Relaxed point defects in Zr3Al3C (Fd-3m)

Each is one defect in a periodic cell, named by the atoms that it adds and removes. Nearby atoms may have rearranged, and its site needn't be the most stable one. Unless it was free, the lattice is the bulk crystal's, which may come from another functional.

One Zr vacancy (Al24C8Zr23), relaxed in r2SCAN:
55
Lattice="6.1965 0 6.1965 0 -6.1965 -6.1965 18.5895 18.5895 12.393" pbc="T T T"
Al 2.532 -3.611 -3.623
Zr 4.651 -3.894 -1.608
Zr 2.41 -1.541 -1.557
Zr 7.811 1.477 -0.804
C 3.123 -3.084 -0.014
C 6.173 0.128 0.081
Al 6.681 -3.562 0.465
Al 2.532 0.525 0.513
Zr 4.651 -1.49 0.796
Zr 7.769 -0.772 1.541
Al 5.732 1.469 1.63
Zr 10.067 1.544 1.554
Zr 7.811 3.903 1.622
C 6.173 3.018 2.97
C 9.377 -0.005 3.103
Al 12.39 3.105 3.203
Al 5.687 -0.499 3.597
Al 9.802 3.626 3.606
Al 11.876 5.7 3.595
Zr 13.927 7.75 3.843
Zr 7.769 1.558 3.871
Zr 6.928 4.66 4.635
Zr 10.852 0.791 4.701
Al 9.802 5.689 5.67
Al 9.257 3.14 6.156
C 15.42 3.104 6.191
Al 12.39 6.092 6.19
Al 15.468 9.294 6.198
Al 14.965 6.702 6.696
Al 12.845 8.751 6.741
Zr 17.839 7.758 7.734
Zr 13.927 11.648 7.741
Zr 10.852 4.594 8.505
Zr 17.032 10.844 8.543
Al 12.882 6.702 8.789
Al 14.965 8.795 8.79
Al 19.052 12.898 8.79
Al 15.482 6.203 9.289
C 18.583 9.298 9.294
C 15.472 12.393 9.295
Al 21.601 12.365 9.324
Zr 17.008 8.542 10.842
Zr 14.743 10.847 10.841
Zr 17.032 13.146 10.844
Zr 19.322 10.837 10.851
Zr 20.142 13.951 11.621
Al 22.179 11.892 11.89
Al 18.077 15.996 11.889
C 18.583 12.394 12.39
Al 24.755 12.408 12.379
Zr 17.008 10.847 13.146
Zr 22.427 13.958 13.926
Zr 20.142 16.264 13.934
Al 24.755 15.505 15.477
Al 22.179 15.995 15.993

One Al vacancy (Al23C8Zr24, net moment 1.4 μB), relaxed in r2SCAN:
55
Lattice="6.1965 0 6.1965 0 -6.1965 -6.1965 18.5895 18.5895 12.393" pbc="T T T"
Al 3.088 -6.103 -3.107
Al 0.093 -3.108 -3.107
Zr 4.668 -3.847 -1.53
Zr 2.349 -1.528 -1.53
Zr 7.744 1.547 -0.754
C 3.086 -3.111 -0.044
C 6.198 0.001 0.012
C 9.296 3.1 0.004
Al 6.695 -3.626 0.5
Al 2.57 0.498 0.5
Zr 4.644 -1.552 0.759
Zr 7.741 -0.736 1.542
Zr 5.46 1.544 1.542
Zr 10.039 1.548 1.56
Zr 7.745 3.843 1.56
C 9.281 -0.041 3.09
C 6.156 3.085 3.09
Al 12.386 3.1 3.1
Al 9.297 6.189 3.1
Al 5.681 -0.516 3.592
Al 11.893 5.697 3.605
Al 9.772 3.575 3.657
Zr 7.738 1.541 3.846
Zr 13.944 7.748 3.843
Zr 10.842 0.752 4.654
Zr 6.948 4.645 4.654
Al 11.881 3.598 5.7
Al 9.795 5.684 5.7
Al 12.393 6.196 6.2
Al 15.491 9.295 6.183
Al 9.289 3.092 6.305
Al 14.993 6.698 6.695
Al 12.895 8.797 6.695
Zr 17.84 7.743 7.748
Zr 13.939 11.643 7.748
Zr 17.034 10.837 8.537
Zr 10.87 4.674 8.554
Al 12.896 6.699 8.798
Al 14.988 8.791 8.79
Al 19.087 12.89 8.764
C 18.596 9.298 9.292
C 15.494 12.399 9.292
Zr 17.035 8.552 10.839
Zr 14.748 10.839 10.839
Zr 19.34 10.846 10.833
Zr 17.043 13.144 10.833
Zr 20.131 13.935 11.658
Al 22.183 11.889 11.873
Al 18.086 15.987 11.873
C 18.591 12.394 12.388
Zr 17.04 10.843 13.141
Zr 22.434 13.943 13.932
Zr 20.139 16.238 13.932
Al 22.228 16.031 15.954
Al 24.776 18.58 18.578

One C vacancy (Al24C7Zr24), relaxed in r2SCAN:
55
Lattice="6.1965 0 6.1965 0 -6.1965 -6.1965 18.5895 18.5895 12.393" pbc="T T T"
Al 2.595 -3.556 -3.59
Zr 4.66 -3.893 -1.562
Zr 2.283 -1.581 -1.541
Zr 7.736 1.566 -0.756
C 3.105 -3.071 -0.008
Al 6.688 -3.556 0.502
Al 2.645 0.494 0.452
Zr 4.638 -1.582 0.814
Zr 5.423 1.581 1.545
Zr 7.743 -0.796 1.551
C 7.734 1.444 1.56
Zr 10.051 1.566 1.559
Zr 7.742 3.832 1.552
C 6.151 3.148 3.143
Al 5.694 -0.543 3.6
Al 9.821 3.593 3.618
Al 11.892 5.706 3.599
Zr 13.946 7.754 3.839
Zr 7.749 1.581 3.871
Zr 10.848 0.872 4.644
Zr 7.04 4.597 4.621
Al 11.873 3.593 5.67
Al 9.796 5.663 5.695
Al 9.288 3.084 6.203
Al 12.411 6.196 6.183
Al 15.496 9.295 6.191
Al 18.581 12.404 6.217
Al 14.995 6.696 6.692
Al 12.9 8.787 6.686
Zr 17.849 7.754 7.741
Zr 13.947 11.651 7.74
Zr 10.87 4.597 8.452
Zr 17.035 10.839 8.556
Al 12.855 6.701 8.833
Al 15.001 8.787 8.787
Al 19.082 12.88 8.801
Al 15.505 6.197 9.276
Al 12.415 9.321 9.273
C 18.591 9.296 9.293
C 15.487 12.398 9.291
Al 21.666 12.404 9.303
Al 18.571 15.45 9.312
Zr 17.035 8.517 10.849
Zr 14.734 10.827 10.848
Zr 19.327 10.839 10.849
Zr 17.034 13.133 10.85
Zr 20.14 13.964 11.641
Al 22.189 11.895 11.891
Al 18.089 16.005 11.895
C 15.539 9.319 12.345
C 18.593 12.398 12.397
Zr 17.036 10.827 13.15
Zr 22.439 13.964 13.94
Zr 20.143 16.269 13.937
Al 22.185 16.005 15.991
